Relaxed structures from a DFT study of these cases:
- HfCl4 adsorbed on a full inhibitor layer of benzenethiol (bound by PhSH + OH* → C6H5S* + H2O; 4.2 per nm²) on amorphous HfO2 with 6.7 OH per nm²
- the reaction [C6H5S]* + HfCl4 → Cl* + [C6H5S]HfCl3 at a full inhibitor layer of benzenethiol (bound by PhSH + OH* → C6H5S* + H2O; 4.2 per nm²) on amorphous HfO2 with 6.7 OH per nm²
- the reaction HfCl4 → HfCl3* + Cl* at a full inhibitor layer of benzenethiol (bound by PhSH + OH* → C6H5S* + H2O; 4.2 per nm²) on amorphous HfO2 with 6.7 OH per nm²
- the reaction O-H* + HfCl4 → O-HfCl3* + HCl at a full inhibitor layer of benzenethiol (bound by PhSH + OH* → C6H5S* + H2O; 4.2 per nm²) on amorphous HfO2 with 6.7 OH per nm²
- HfCl4 adsorbed on a full inhibitor layer of benzenethiol (bound by PhSH + OH* → C6H5S* + H2O; 4.2 per nm²), less one molecule per cell, on amorphous HfO2 with 6.7 OH per nm²
- the reaction [C6H5S]* + HfCl4 → Cl* + [C6H5S]HfCl3 at a full inhibitor layer of benzenethiol (bound by PhSH + OH* → C6H5S* + H2O; 4.2 per nm²), less one molecule per cell, on amorphous HfO2 with 6.7 OH per nm²
- the reaction HfCl4 → HfCl3* + Cl* at a full inhibitor layer of benzenethiol (bound by PhSH + OH* → C6H5S* + H2O; 4.2 per nm²), less one molecule per cell, on amorphous HfO2 with 6.7 OH per nm²
- the reaction O-H* + HfCl4 → O-HfCl3* + HCl at a full inhibitor layer of benzenethiol (bound by PhSH + OH* → C6H5S* + H2O; 4.2 per nm²), less one molecule per cell, on amorphous HfO2 with 6.7 OH per nm²

They can include metastable forms and reference structures, such as a clean host or a free molecule. Learned potentials proposed many of the starting structures, and made any amorphous part.

A slab (C30Cl4H34Hf29O58S5), relaxed in r2SCAN+rVV10 with the first 49 atoms held:
160
Lattice="11.0452 0 0 -0.3012 10.8186 0 0 0 32.5" pbc="T T F"
H 3.936 6.808 6
O 4.147 7.473 6.655
H 0.503 1.544 7.021
H 2.618 3.776 7.005
O 1.034 0.885 7.479
O 1.971 3.436 7.627
H 6.892 8.544 7.691
O 1.544 9.102 7.869
O 9.528 8.735 8.066
Hf 3.057 7.979 8.209
H 4.377 10.627 8.22
O 2.018 6.307 8.3
O 4.565 9.685 8.312
O 6.901 8.257 8.61
Hf -0.088 9.996 8.559
O 10.165 4.413 8.75
Hf 2.333 1.742 8.914
O 4.261 1.958 8.916
Hf 1.026 4.792 8.981
H 6.879 6.044 8.958
O 9.872 0.572 9.287
O 6.962 5.309 9.578
O 7.571 2.533 9.751
Hf 8.725 8.243 9.782
O 1.72 0.124 9.932
Hf 5.617 9.168 10.042
O 1.548 3.061 10.13
Hf 8.717 4.309 10.109
O 3.958 7.954 10.117
Hf 5.618 2.347 10.356
O 9.403 6.454 10.389
O 10.53 9.066 10.431
O 5.564 0.263 10.567
Hf 8.797 1.012 10.78
O 7.66 9.826 10.836
O 0.983 5.385 10.872
O 5.046 4.194 10.951
O 6.887 7.56 10.973
O 9.74 2.813 11.216
Hf 6.206 5.764 11.69
O 1.466 8.172 11.661
Hf 0.733 10.249 11.7
Hf -0.152 6.857 11.828
Hf 0.517 3.438 11.92
O 7.726 4.499 11.956
O 4.279 2.079 12.061
O 6.846 1.814 12.203
Hf 3.387 7.977 12.179
O 5.192 9.052 12.168
O 10.01 0.194 12.228
O 1.033 1.514 12.364
O 4.175 6.134 12.356
O 10.289 5.043 12.591
O 2.808 10.192 12.572
Hf 5.158 0.304 12.671
Hf 4.017 3.946 12.782
O 9.378 8.109 12.791
Hf 7.363 8.7 12.763
O 2.059 4.112 13.225
Hf 7.486 3.161 13.544
O 5.792 4.319 13.546
O 6.745 6.878 13.473
O 6.681 10.452 13.53
O 0.438 9.924 13.715
O 0.347 6.888 13.936
Hf 10.798 1.082 13.987
O 8.861 1.744 14.208
O -0.051 3.165 14.209
O 2.946 8.118 14.255
O 4.428 0.16 14.609
Hf 10.253 5.145 14.577
O 3.85 2.925 14.74
O 8.277 4.76 14.715
Hf 10.115 8.595 14.749
Hf 2.227 10.072 14.735
O 6.498 1.899 14.921
O 7.893 8.728 14.906
H 5.741 4.794 14.974
O 1.57 1.259 15.112
Hf 7.932 0.194 15.168
Hf 1.877 3.33 15.167
Hf 7.432 6.625 15.339
O 9.609 10.526 15.322
O 3.344 5.473 15.509
Hf 1.848 6.865 15.458
O 9.447 6.817 15.66
O 0.811 5.063 15.787
O 0.876 8.664 15.838
Hf 4.852 1.681 15.934
O 5.948 5.212 15.872
H 7.462 3.196 16.667
H 9.413 4.614 17.019
C 8.339 2.767 17.124
O 2.709 3.501 17.134
S 3.334 10.513 17.101
Hf 4.306 5.078 17.165
C 9.465 3.56 17.277
S 5.891 7.323 17.329
O 5.19 3.126 17.429
S 6.902 0.373 17.486
C 8.343 1.45 17.587
H 2.687 2.871 17.865
C 10.609 3.061 17.865
S 2.67 6.999 17.917
H 0.417 3.713 17.98
H 0.882 9.365 18.032
H 5.915 3.09 18.068
H 10.856 6.341 18.137
C 9.506 0.947 18.195
C 10.628 1.749 18.327
C 2.446 10.713 18.613
H 9.212 10.747 18.565
H 8.402 7.758 18.698
H 0.465 1.358 18.813
C 6.296 8.18 18.822
C 1.285 9.973 18.832
C 0.209 6.546 19.126
Cl 7.363 4.808 19.241
H 4.265 8.756 19.199
H 1.644 3.968 19.348
C 1.558 6.859 19.287
C 7.615 8.241 19.267
H 4.194 1.251 19.474
C 3.275 0.695 19.63
C 5.283 8.791 19.56
S 4.347 4.696 19.996
H 9.398 6.202 20.134
C 0.673 10.019 20.076
C 10.437 6.481 20.247
H -0.205 9.41 20.248
C 1.756 3.861 20.416
C 7.911 8.916 20.444
C 2.071 7.136 20.552
H 10.79 3.204 20.73
H 3.119 7.386 20.668
C 5.593 9.463 20.735
H 8.933 8.938 20.801
C 2.638 0.743 20.865
C 2.973 4.2 20.999
C 1.19 10.81 21.093
C 0.693 3.44 21.197
C 6.906 9.534 21.178
H 4.799 9.941 21.297
Hf 6.493 4.426 21.425
C -0.098 6.737 21.514
H 3.046 1.373 21.646
C 1.242 7.069 21.662
Cl 5.837 2.248 22.005
H 1.006 0.025 22.061
H 7.145 10.062 22.093
Cl 8.659 4.142 22.311
C 3.099 4.132 22.388
H 10.3 6.658 22.379
C 0.837 3.324 22.574
H 1.653 7.27 22.644
Cl 5.948 6.239 22.797
H 4.006 4.448 22.882
H 0.007 2.987 23.181
C 2.042 3.678 23.163
H 2.164 3.62 24.239

A slab (C30Cl4H34Hf29O58S5), relaxed in r2SCAN+rVV10 with the first 49 atoms held:
160
Lattice="11.0452 0 0 -0.3012 10.8186 0 0 0 32.5" pbc="T T F"
H 3.936 6.808 6
O 4.147 7.473 6.655
H 0.503 1.544 7.021
H 2.618 3.776 7.005
O 1.034 0.885 7.479
O 1.971 3.436 7.627
H 6.892 8.544 7.691
O 1.544 9.102 7.869
O 9.528 8.735 8.066
Hf 3.057 7.979 8.209
H 4.377 10.627 8.22
O 2.018 6.307 8.3
O 4.565 9.685 8.312
O 6.901 8.257 8.61
Hf -0.088 9.996 8.559
O 10.165 4.413 8.75
Hf 2.333 1.742 8.914
O 4.261 1.958 8.916
Hf 1.026 4.792 8.981
H 6.879 6.044 8.958
O 9.872 0.572 9.287
O 6.962 5.309 9.578
O 7.571 2.533 9.751
Hf 8.725 8.243 9.782
O 1.72 0.124 9.932
Hf 5.617 9.168 10.042
O 1.548 3.061 10.13
Hf 8.717 4.309 10.109
O 3.958 7.954 10.117
Hf 5.618 2.347 10.356
O 9.403 6.454 10.389
O 10.53 9.066 10.431
O 5.564 0.263 10.567
Hf 8.797 1.012 10.78
O 7.66 9.826 10.836
O 0.983 5.385 10.872
O 5.046 4.194 10.951
O 6.887 7.56 10.973
O 9.74 2.813 11.216
Hf 6.206 5.764 11.69
O 1.466 8.172 11.661
Hf 0.733 10.249 11.7
Hf -0.152 6.857 11.828
Hf 0.517 3.438 11.92
O 7.726 4.499 11.956
O 4.279 2.079 12.061
O 6.846 1.814 12.203
Hf 3.387 7.977 12.179
O 5.192 9.052 12.168
O 9.993 0.199 12.246
O 1.025 1.514 12.355
O 4.169 6.141 12.356
O 10.282 5.045 12.599
O 2.809 10.199 12.579
Hf 5.138 0.302 12.677
Hf 4.006 3.947 12.756
O 9.4 8.116 12.788
Hf 7.37 8.685 12.75
O 2.048 4.145 13.203
O 6.788 6.865 13.447
O 5.774 4.359 13.544
O 6.678 10.446 13.509
Hf 7.439 3.162 13.586
O 0.438 9.93 13.719
O 0.384 6.866 13.93
Hf 10.791 1.093 13.991
O -0.033 3.17 14.214
O 8.861 1.793 14.264
O 2.943 8.102 14.254
O 4.432 0.164 14.632
O 3.847 2.894 14.614
Hf 10.253 5.144 14.588
Hf 10.121 8.618 14.738
Hf 2.222 10.105 14.749
O 8.282 4.732 14.821
H 5.579 5.111 14.823
O 7.899 8.715 14.888
O 6.496 1.901 14.991
Hf 7.896 0.199 15.131
O 1.57 1.261 15.075
Hf 1.902 3.374 15.133
O 9.59 10.542 15.335
Hf 7.498 6.651 15.354
Hf 1.843 6.884 15.444
O 3.189 5.287 15.568
O 9.512 6.838 15.632
O 5.736 5.582 15.71
O 0.875 8.657 15.846
O 0.753 5.016 15.861
Hf 4.742 1.733 15.964
H 8.589 2.06 16.886
O 3.052 3.12 16.993
Hf 4.363 5.021 17.14
O 5.53 3.24 17.246
S 3.111 10.653 17.151
S 6.328 10.656 17.27
H 6.468 3.29 17.475
S 3.11 7.18 17.647
H 0.253 10.313 17.577
H 2.755 2.736 17.838
S 6.637 6.831 17.752
C 8.471 1.819 17.944
H 1.42 4.829 18.137
H 9.318 7.956 18.072
C 0.972 0.046 18.41
C 2.322 0.391 18.409
C 7.591 0.823 18.379
H 9.908 3.286 18.527
H 10.163 5.404 18.699
C 9.207 2.538 18.868
C 8.8 7.984 19.025
H 4.979 8.846 19.012
C 7.497 7.499 19.132
C 1.143 4.9 19.18
C 3.005 8.028 19.2
H 10.198 0.098 19.512
C 0.195 0.379 19.505
C 2.873 1.101 19.479
H 3.931 1.345 19.487
C 10.875 5.218 19.497
H 0.995 7.402 19.608
C 4.105 8.756 19.644
C 7.463 0.568 19.744
Cl 6.847 4.317 19.838
S 3.808 4.541 19.786
C 1.85 7.954 19.968
H 10.463 8.815 20.067
H 6.512 10.586 20.071
C 9.039 2.318 20.228
C 2.097 4.761 20.19
C 9.447 8.461 20.157
C 6.862 7.516 20.377
H 5.844 7.157 20.457
C 0.744 1.051 20.59
C 2.074 1.433 20.565
C 8.173 1.328 20.664
C 10.471 5.328 20.822
H 9.578 2.929 20.939
C 4.056 9.364 20.891
H 9.445 5.576 21.065
C 1.814 8.572 21.212
H 4.912 9.92 21.255
H 2.509 1.965 21.399
C 8.812 8.489 21.392
H 0.133 1.286 21.452
C 1.681 4.823 21.523
C 7.512 8.01 21.498
H 8.039 1.144 21.724
C 2.918 9.266 21.682
Hf 5.57 4.439 21.805
C 0.355 5.097 21.831
H 0.918 8.494 21.815
H 2.395 4.686 22.323
H 9.332 8.867 22.264
H 6.997 8.005 22.452
Cl 4.777 2.4 22.612
H 2.893 9.742 22.655
Cl 4.518 6.27 22.825
H 0.051 5.151 22.87
Cl 7.524 4.536 23.127

A slab (C30Cl4H34Hf29O58S5), relaxed in r2SCAN+rVV10 with the first 49 atoms held:
160
Lattice="11.0452 0 0 -0.3012 10.8186 0 0 0 32.5" pbc="T T F"
H 3.936 6.808 6
O 4.147 7.473 6.655
H 0.503 1.544 7.021
H 2.618 3.776 7.005
O 1.034 0.885 7.479
O 1.971 3.436 7.627
H 6.892 8.544 7.691
O 1.544 9.102 7.869
O 9.528 8.735 8.066
Hf 3.057 7.979 8.209
H 4.377 10.627 8.22
O 2.018 6.307 8.3
O 4.565 9.685 8.312
O 6.901 8.257 8.61
Hf -0.088 9.996 8.559
O 10.165 4.413 8.75
Hf 2.333 1.742 8.914
O 4.261 1.958 8.916
Hf 1.026 4.792 8.981
H 6.879 6.044 8.958
O 9.872 0.572 9.287
O 6.962 5.309 9.578
O 7.571 2.533 9.751
Hf 8.725 8.243 9.782
O 1.72 0.124 9.932
Hf 5.617 9.168 10.042
O 1.548 3.061 10.13
Hf 8.717 4.309 10.109
O 3.958 7.954 10.117
Hf 5.618 2.347 10.356
O 9.403 6.454 10.389
O 10.53 9.066 10.431
O 5.564 0.263 10.567
Hf 8.797 1.012 10.78
O 7.66 9.826 10.836
O 0.983 5.385 10.872
O 5.046 4.194 10.951
O 6.887 7.56 10.973
O 9.74 2.813 11.216
Hf 6.206 5.764 11.69
O 1.466 8.172 11.661
Hf 0.733 10.249 11.7
Hf -0.152 6.857 11.828
Hf 0.517 3.438 11.92
O 7.726 4.499 11.956
O 4.279 2.079 12.061
O 6.846 1.814 12.203
Hf 3.387 7.977 12.179
O 5.192 9.052 12.168
O 10.007 0.2 12.23
O 1.032 1.516 12.364
O 4.175 6.131 12.353
O 10.282 5.038 12.584
O 2.811 10.198 12.569
Hf 5.158 0.301 12.668
Hf 4.02 3.945 12.788
O 9.371 8.112 12.787
Hf 7.356 8.693 12.768
O 2.064 4.105 13.221
Hf 7.492 3.158 13.55
O 6.742 6.869 13.475
O 6.684 10.453 13.533
O 5.794 4.313 13.55
O 0.437 9.928 13.709
O 0.348 6.882 13.913
Hf 10.806 1.085 13.992
O 8.872 1.754 14.231
O -0.049 3.168 14.216
O 2.962 8.12 14.243
O 4.439 0.139 14.616
Hf 10.248 5.143 14.569
O 8.277 4.75 14.737
Hf 10.111 8.59 14.735
Hf 2.224 10.074 14.732
O 3.858 2.911 14.789
O 6.512 1.913 14.932
H 5.721 4.803 14.945
O 7.875 8.712 14.918
O 1.573 1.26 15.111
Hf 7.94 0.197 15.168
Hf 1.88 3.35 15.174
Hf 7.441 6.609 15.348
O 9.61 10.513 15.314
Hf 1.859 6.852 15.418
O 3.325 5.439 15.455
O 9.454 6.817 15.637
O 0.794 5.072 15.778
O 0.877 8.648 15.803
Hf 4.878 1.639 15.94
O 5.92 5.198 15.863
H 7.249 3.309 16.998
Hf 4.287 5.04 17.142
S 3.267 10.482 17.11
O 2.572 3.599 17.18
C 8.168 2.877 17.365
H 9.146 4.777 17.442
S 6.882 0.359 17.456
O 5.048 3.078 17.476
C 8.269 1.503 17.615
C 9.257 3.706 17.592
S 6.245 6.97 17.633
H 2.695 2.843 17.766
H -0.105 6.177 17.804
H 0.73 9.299 17.786
S 2.696 7.013 17.859
C 9.484 0.988 18.086
C 10.459 3.191 18.057
H 0.249 3.853 18.246
C 10.57 1.828 18.297
H 9.268 10.747 18.292
H 5.401 2.847 18.368
C 1.07 9.867 18.64
C 2.254 10.597 18.555
H 0.451 1.411 18.671
C 0.17 6.408 18.826
H 8.597 8.125 18.879
C 6.448 8.133 18.954
C 1.474 6.792 19.128
H 4.335 8.368 19.236
C 7.717 8.508 19.386
H 3.934 1.052 19.605
H 2.25 3.608 19.562
H 9.266 5.995 19.617
C 5.318 8.634 19.599
C 3.002 0.505 19.656
C 10.276 6.315 19.845
C 0.362 9.85 19.831
S 4.717 5.186 19.912
H 10.524 9.23 19.896
Cl 5.992 2.105 20.21
C 1.823 7.115 20.437
C 7.845 9.361 20.476
C 2.355 3.869 20.606
H 2.83 7.444 20.664
C 5.461 9.47 20.695
C 2.278 0.486 20.842
H 8.828 9.648 20.826
C 0.804 10.566 20.937
C 3.456 4.616 21.026
C 6.724 9.835 21.14
H 0.506 2.952 21.161
Cl 8.748 3.613 21.214
C 10.623 6.612 21.157
H 4.576 9.852 21.192
C 0.875 7.016 21.445
C 1.368 3.509 21.508
Hf 6.48 4.082 21.547
H 2.647 1.046 21.693
H 9.879 6.527 21.94
H 0.248 10.536 21.868
H 6.834 10.496 21.991
Cl 6.959 6.302 22.245
C 3.554 4.985 22.373
H 1.157 7.262 22.462
H 4.356 5.639 22.7
C 1.486 3.846 22.854
C 2.586 4.574 23.282
Cl 6.035 3.063 23.592
H 0.712 3.555 23.554
H 2.688 4.853 24.325

A slab (C30H34Hf28O58S5), relaxed in r2SCAN+rVV10 with the first 49 atoms held:
155
Lattice="11.0452 0 0 -0.3012 10.8186 0 0 0 30" pbc="T T F"
H 3.936 6.808 6
O 4.147 7.473 6.655
H 0.503 1.544 7.021
H 2.618 3.776 7.005
O 1.034 0.885 7.479
O 1.971 3.436 7.627
H 6.892 8.544 7.691
O 1.544 9.102 7.87
O 9.528 8.735 8.066
Hf 3.057 7.979 8.209
H 4.377 10.627 8.22
O 2.018 6.307 8.3
O 4.565 9.685 8.312
O 6.901 8.257 8.61
Hf -0.088 9.996 8.559
O 10.165 4.413 8.75
Hf 2.333 1.742 8.914
O 4.261 1.958 8.916
Hf 1.026 4.792 8.981
H 6.879 6.044 8.958
O 9.872 0.572 9.287
O 6.962 5.309 9.578
O 7.571 2.533 9.751
Hf 8.725 8.243 9.782
O 1.72 0.124 9.932
Hf 5.617 9.168 10.042
O 1.548 3.061 10.13
Hf 8.717 4.309 10.109
O 3.958 7.954 10.117
Hf 5.618 2.347 10.356
O 9.403 6.454 10.389
O 10.53 9.066 10.431
O 5.564 0.263 10.567
Hf 8.797 1.012 10.78
O 7.66 9.826 10.836
O 0.983 5.385 10.872
O 5.046 4.194 10.951
O 6.887 7.56 10.973
O 9.74 2.813 11.216
Hf 6.206 5.764 11.69
O 1.466 8.172 11.661
Hf 0.733 10.249 11.7
Hf -0.152 6.857 11.828
Hf 0.517 3.438 11.92
O 7.726 4.499 11.956
O 4.279 2.079 12.061
O 6.846 1.814 12.203
Hf 3.387 7.977 12.179
O 5.192 9.052 12.168
O 9.994 0.199 12.247
O 1.024 1.513 12.356
O 4.173 6.142 12.357
O 10.284 5.045 12.6
O 2.81 10.205 12.585
Hf 5.131 0.299 12.682
Hf 4.004 3.949 12.754
O 9.402 8.122 12.801
Hf 7.372 8.682 12.751
O 2.042 4.14 13.193
O 6.812 6.858 13.435
O 5.771 4.354 13.546
O 6.673 10.436 13.514
Hf 7.432 3.164 13.581
O 0.442 9.93 13.721
O 0.393 6.864 13.927
Hf 10.795 1.093 13.99
O -0.034 3.169 14.221
O 2.936 8.105 14.244
O 8.859 1.79 14.265
O 3.837 2.875 14.595
Hf 10.26 5.149 14.591
O 4.432 0.146 14.652
O 8.285 4.736 14.812
H 5.558 5.194 14.797
Hf 10.132 8.622 14.75
Hf 2.218 10.109 14.769
O 7.885 8.711 14.921
O 6.49 1.879 14.982
Hf 7.895 0.207 15.133
O 1.573 1.253 15.076
Hf 1.899 3.388 15.13
O 9.591 10.545 15.339
Hf 7.516 6.646 15.353
Hf 1.857 6.876 15.437
O 3.169 5.278 15.5
O 9.533 6.842 15.63
O 5.709 5.688 15.666
O 0.745 5.014 15.881
O 0.881 8.664 15.857
Hf 4.726 1.742 15.951
H 8.613 2.235 16.734
O 3.073 3.128 16.969
O 5.575 3.284 17.142
Hf 4.366 5.012 17.105
S 3.092 10.712 17.223
H 6.534 3.37 17.255
S 6.494 10.753 17.389
S 3.311 7.302 17.511
H 0.153 10.811 17.459
C 8.329 2.246 17.784
H 2.794 2.801 17.842
S 6.919 6.301 17.835
H 8.949 8.369 18.013
H 9.415 4.055 18.124
C 0.902 0.496 18.308
C 7.512 1.25 18.335
C 2.291 0.595 18.411
H 1.441 4.868 18.369
C 8.787 3.294 18.572
H 0.928 8.134 18.983
C 8.612 8.125 19.015
C 3.075 8.048 19.092
H 10.075 0.954 19.237
C 7.644 7.135 19.201
C 0.106 1.034 19.313
H 10.346 5.567 19.328
C 1.389 5.107 19.426
H 5.192 8.12 19.431
C 2.865 1.237 19.513
H 3.945 1.304 19.595
S 4.13 4.625 19.616
C 1.808 8.354 19.576
C 7.193 1.311 19.694
C 4.215 8.341 19.837
C 8.449 3.362 19.918
H 9.88 9.569 19.948
C 0.169 5.482 19.971
H 6.57 0.536 20.125
C 9.13 8.804 20.108
C 2.541 5.072 20.222
C 0.674 1.676 20.409
C 2.055 1.778 20.503
C 7.659 2.363 20.472
H 8.804 4.183 20.527
C 7.211 6.829 20.496
H 6.449 6.07 20.635
C 1.688 8.93 20.834
C 4.079 8.918 21.091
H 0.04 2.113 21.171
H 0.703 9.158 21.22
H 2.512 2.294 21.339
C 0.056 5.779 21.324
C 8.684 8.518 21.394
H 7.388 2.405 21.521
C 2.42 5.379 21.582
C 7.726 7.528 21.581
C 2.816 9.209 21.595
H 10.146 6.078 21.738
H 4.97 9.134 21.672
C 1.189 5.715 22.127
H 3.308 5.362 22.203
H 9.088 9.058 22.242
H 7.37 7.294 22.578
H 2.709 9.66 22.574
H 1.123 5.954 23.183

A slab (C30Cl3H33Hf29O58S5), relaxed in r2SCAN+rVV10 with the first 49 atoms held:
158
Lattice="11.0452 0 0 -0.3012 10.8186 0 0 0 32.5" pbc="T T F"
H 3.936 6.808 6
O 4.147 7.473 6.655
H 0.503 1.544 7.021
H 2.618 3.776 7.005
O 1.034 0.885 7.479
O 1.971 3.436 7.627
H 6.892 8.544 7.691
O 1.544 9.102 7.869
O 9.528 8.735 8.066
Hf 3.057 7.979 8.209
H 4.377 10.627 8.22
O 2.018 6.307 8.3
O 4.565 9.685 8.312
O 6.901 8.257 8.61
Hf -0.088 9.996 8.559
O 10.165 4.413 8.75
Hf 2.333 1.742 8.914
O 4.261 1.958 8.916
Hf 1.026 4.792 8.981
H 6.879 6.044 8.958
O 9.872 0.572 9.287
O 6.962 5.309 9.578
O 7.571 2.533 9.751
Hf 8.725 8.243 9.782
O 1.72 0.124 9.932
Hf 5.617 9.168 10.042
O 1.548 3.061 10.13
Hf 8.717 4.309 10.109
O 3.958 7.954 10.117
Hf 5.618 2.347 10.356
O 9.403 6.454 10.389
O 10.53 9.066 10.431
O 5.564 0.263 10.567
Hf 8.797 1.012 10.78
O 7.66 9.826 10.836
O 0.983 5.385 10.872
O 5.046 4.194 10.951
O 6.887 7.56 10.973
O 9.74 2.813 11.216
Hf 6.206 5.764 11.69
O 1.466 8.172 11.661
Hf 0.733 10.249 11.7
Hf -0.152 6.857 11.828
Hf 0.517 3.438 11.92
O 7.726 4.499 11.956
O 4.279 2.079 12.061
O 6.846 1.814 12.203
Hf 3.387 7.977 12.179
O 5.192 9.052 12.168
O 9.963 0.193 12.268
O 1 1.509 12.369
O 4.173 6.139 12.357
O 10.278 5.046 12.606
O 2.799 10.188 12.589
Hf 5.159 0.303 12.696
Hf 3.992 3.955 12.738
O 9.431 8.109 12.732
Hf 7.388 8.728 12.728
O 2.026 4.131 13.179
O 5.76 4.345 13.54
O 6.82 6.896 13.47
Hf 7.422 3.141 13.619
O 6.646 10.441 13.582
O 0.433 9.933 13.72
O 0.365 6.88 13.931
Hf 10.753 1.079 14.013
O -0.087 3.166 14.223
O 8.807 1.723 14.331
O 2.976 8.093 14.25
O 4.389 0.177 14.638
O 3.805 2.902 14.595
Hf 10.19 5.151 14.586
H 5.531 5.245 14.711
Hf 10.151 8.599 14.703
O 8.027 8.762 14.735
O 8.228 4.739 14.824
Hf 2.218 10.095 14.754
O 6.428 1.844 14.992
O 1.555 1.254 15.09
Hf 1.843 3.383 15.108
Hf 7.908 0.112 15.266
O 3.191 5.247 15.425
Hf 1.878 6.844 15.394
Hf 7.424 6.776 15.399
O 9.617 10.526 15.396
O 5.655 5.706 15.608
O 9.461 6.853 15.649
O 0.753 5.054 15.805
O 0.924 8.633 15.84
Hf 4.687 1.789 15.914
H 8.197 3.5 16.751
S 6.323 8.762 16.82
O 2.954 3.163 16.967
Hf 4.39 4.958 17.004
O 5.51 3.202 17.248
S 3.267 10.61 17.159
C 8.94 3.198 17.485
H 9.963 5.077 17.456
S 3.092 7.084 17.745
S 7.522 0.847 17.785
H 2.662 2.818 17.822
C 9.977 4.06 17.824
H 0.201 6.692 17.825
H 0.621 9.633 17.856
C 8.895 1.924 18.059
Cl 6.85 5.699 18.051
H 8.639 8.417 18.523
C 6.515 8.754 18.59
C 2.3 10.725 18.636
C -0.047 3.633 18.659
C 1.062 10.091 18.733
C 0.569 6.779 18.841
H 0.764 4.305 18.909
C 9.881 1.524 18.962
Hf 6.64 3.115 18.991
H 4.443 9.117 18.977
C 1.928 6.974 19.084
C 10.949 2.363 19.226
C 7.777 8.582 19.164
H 9.79 0.56 19.44
C 5.418 8.975 19.417
S 4.3 3.991 19.574
H 4.154 0.936 19.709
H 9.683 6.462 19.715
C 3.179 0.478 19.77
H 0.684 2.034 19.903
C 10.731 6.669 19.905
H 10.541 9.483 20.045
C 0.438 10.008 19.97
C 2.383 7.148 20.387
C 7.926 8.619 20.542
Cl 8.058 4.242 20.577
H 3.43 7.345 20.568
Cl 6.28 1.534 20.722
C 5.578 9.028 20.797
C 2.534 0.404 20.998
H 5.819 6.045 21.023
H 8.904 8.466 20.981
C 1.011 10.569 21.105
C 4.198 4.642 21.218
C 0.146 6.785 21.211
C 1.49 7.049 21.446
C 6.829 8.851 21.366
H 4.714 9.229 21.422
H 2.551 3.346 21.683
C 5.067 5.627 21.68
H 3.012 0.84 21.869
H 10.5 6.673 22.039
C 3.226 4.104 22.06
H 0.512 10.485 22.064
H 6.958 8.906 22.44
H 1.86 7.166 22.457
C 4.956 6.068 22.992
H 5.634 6.835 23.349
C 3.129 4.549 23.372
C 3.995 5.53 23.841
H 2.372 4.131 24.024
H 3.921 5.876 24.865
